Relaxed point defects in Sb16Se21S3 (P-1)

Each is one defect in a periodic cell, named by the atoms that it adds and removes. Nearby atoms may have rearranged, and its site needn't be the most stable one. Unless it was free, the lattice is the bulk crystal's, which may come from another functional.

One interstitial Y atom (S6Sb32Se42Y, charge +3), loosely relaxed in r2SCAN+rVV10:
81
Lattice="14.0461 -0.0598 -0.0015 -5.0119 13.1232 -0.0068 4.5357 6.5214 11.9805" pbc="T T T"
Sb 10.283 1.33 0.384
Sb -1.525 4.64 0.359
Sb 0.849 7.852 0.375
Sb 3.126 11.124 0.355
S 2.78 1.67 0.517
Se 5.185 4.854 0.609
Se 7.457 8.103 0.65
Se 9.732 11.41 0.637
Sb 14.494 0.912 1.42
Se -1.473 7.04 1.548
Se 0.878 10.29 1.515
Se 3.049 13.56 1.544
Se 10.303 3.695 1.568
Sb 2.483 4.346 1.722
Sb 7.01 10.799 1.747
Sb 4.726 7.593 1.758
Se 13.895 3.744 2.528
Se 2.106 6.965 2.543
Se 4.397 10.256 2.524
Se 6.592 13.471 2.516
Se 5.705 2.032 3.457
Se 7.997 5.35 3.466
Se -1.433 11.838 3.483
S 10.316 8.589 3.611
Sb 8.279 2.706 4.166
Sb 1.123 12.437 4.197
Sb 10.646 6.03 4.263
Sb 12.882 9.101 4.274
Se 9.144 11.885 4.347
Se -2.745 15.108 4.268
Y 8.41 14.704 4.395
Se 4.449 5.31 4.485
Se 6.766 8.599 4.464
Se 11.07 3.238 5.323
Se 1.546 9.746 5.315
Se 3.903 13.043 5.369
S 13.181 6.519 5.5
Sb 11.307 12.729 5.604
Sb -0.492 16.058 5.64
Sb 6.72 6.203 5.65
Sb 9.04 9.339 5.654
Sb 2.366 6.847 6.333
Sb 4.512 10.088 6.333
Sb 14.139 3.817 6.543
S 0.406 13.019 6.504
Sb 6.519 13.273 6.483
Se 9.674 6.603 6.622
Se 12.048 9.816 6.641
Se 2.424 16.355 6.582
Se 9.121 14.327 7.27
Se 4.55 7.701 7.54
Se 6.774 10.926 7.549
Se 16.436 4.421 7.604
Sb 0.756 10.392 7.72
Sb 2.75 13.577 7.656
Sb 5.213 16.873 7.75
Sb 12.422 7.212 7.752
S 3.24 11.013 8.342
Se 15.066 7.687 8.481
Se 5.523 14.296 8.598
Se 7.771 17.569 8.606
Se 11.454 12.628 9.43
Se 6.923 6.067 9.473
Se 9.195 9.319 9.471
Se -0.313 15.898 9.475
Sb 6.552 8.74 10.188
Sb 8.847 11.981 10.211
Sb -0.705 18.542 10.223
Sb 11.108 15.324 10.281
Se 10.509 6.009 10.401
Se 15.038 12.553 10.434
Se 3.26 15.915 10.422
Se 12.741 9.275 10.465
Se 3.84 8.196 11.228
Se 6.108 11.456 11.343
Se 8.371 14.731 11.373
S 10.796 17.893 11.457
Sb 10.526 8.396 11.618
Sb 12.691 11.751 11.587
Sb 15.08 14.939 11.618
Sb 3.271 18.295 11.593

One interstitial Y atom (S6Sb32Se42Y, charge +1), relaxed in r2SCAN+rVV10:
81
Lattice="14.0461 -0.0598 -0.0015 -5.0119 13.1232 -0.0068 4.5357 6.5214 11.9805" pbc="T T T"
Sb -1.561 4.802 0.119
Sb 0.518 7.875 0.097
Sb 10.496 1.262 0.205
Sb 3.121 10.972 0.227
S 2.743 1.711 0.497
Se 5.095 4.871 0.589
Se 7.467 8.105 0.596
Se 9.727 11.358 0.583
Se 2.993 13.607 1.13
Se 10.311 3.643 1.402
Se 0.853 10.316 1.427
Sb 14.521 1.167 1.633
Se -1.504 7.013 1.551
Sb 7.135 10.739 1.577
Sb 4.644 7.315 1.712
Sb 2.343 4.396 1.8
Se 13.84 3.702 2.391
Se 2.045 6.981 2.425
Se 6.673 13.549 2.435
Se 4.362 10.225 2.468
Se 5.64 2.095 3.391
Se -1.494 11.878 3.438
Y 4.226 12.804 3.38
Se 8.031 5.311 3.453
S 10.403 8.513 3.677
Sb 8.174 2.799 4.277
Sb 10.764 5.944 4.333
Se 6.826 8.586 4.333
Sb 12.886 9.073 4.285
Se 9.07 11.827 4.336
Sb 0.929 12.531 4.265
Se -2.839 15.177 4.365
Se 4.484 5.341 4.478
Se 11.043 3.151 5.339
Se 1.614 9.861 5.31
S 13.217 6.56 5.406
Sb 8.923 9.505 5.588
Sb -0.53 16.047 5.628
Sb 6.745 6.165 5.698
Sb 11.209 12.791 5.651
Se 3.988 12.995 6.025
Sb 14.214 3.461 6.244
Sb 2.406 6.816 6.315
Sb 6.739 13.39 6.347
Sb 4.517 10.231 6.479
S 0.251 13.097 6.507
Se 2.308 16.432 6.613
Se 9.786 6.443 6.687
Se 12.149 9.825 6.681
Se 16.379 4.378 7.513
Se 4.59 7.593 7.518
Se 6.931 10.94 7.451
Se 9.267 14.281 7.459
Sb 0.654 10.587 7.607
Sb 12.557 7.109 7.747
Sb 5.268 16.96 7.715
Se 15.104 7.75 8.423
Se 7.853 17.53 8.414
S 3.482 10.758 8.711
Se 5.982 14.216 8.76
Sb 3.51 13.268 9.133
Se 9.093 9.375 9.377
Se -0.312 15.892 9.421
Se 6.927 6.099 9.509
Se 11.421 12.589 9.486
Sb 6.449 8.821 10.185
Sb 8.733 12.031 10.16
Sb 11.09 15.22 10.164
Sb -0.663 18.576 10.157
Se 10.45 6.057 10.32
Se 12.674 9.314 10.33
Se 14.879 12.57 10.467
Se 3.182 16.008 10.529
Se 3.854 8.178 11.304
Se 6.123 11.451 11.332
Sb 10.421 8.472 11.423
Se 8.399 14.704 11.359
S 10.732 17.924 11.401
Sb 12.711 11.628 11.678
Sb 14.866 15.061 11.681
Sb 3.284 18.393 11.684
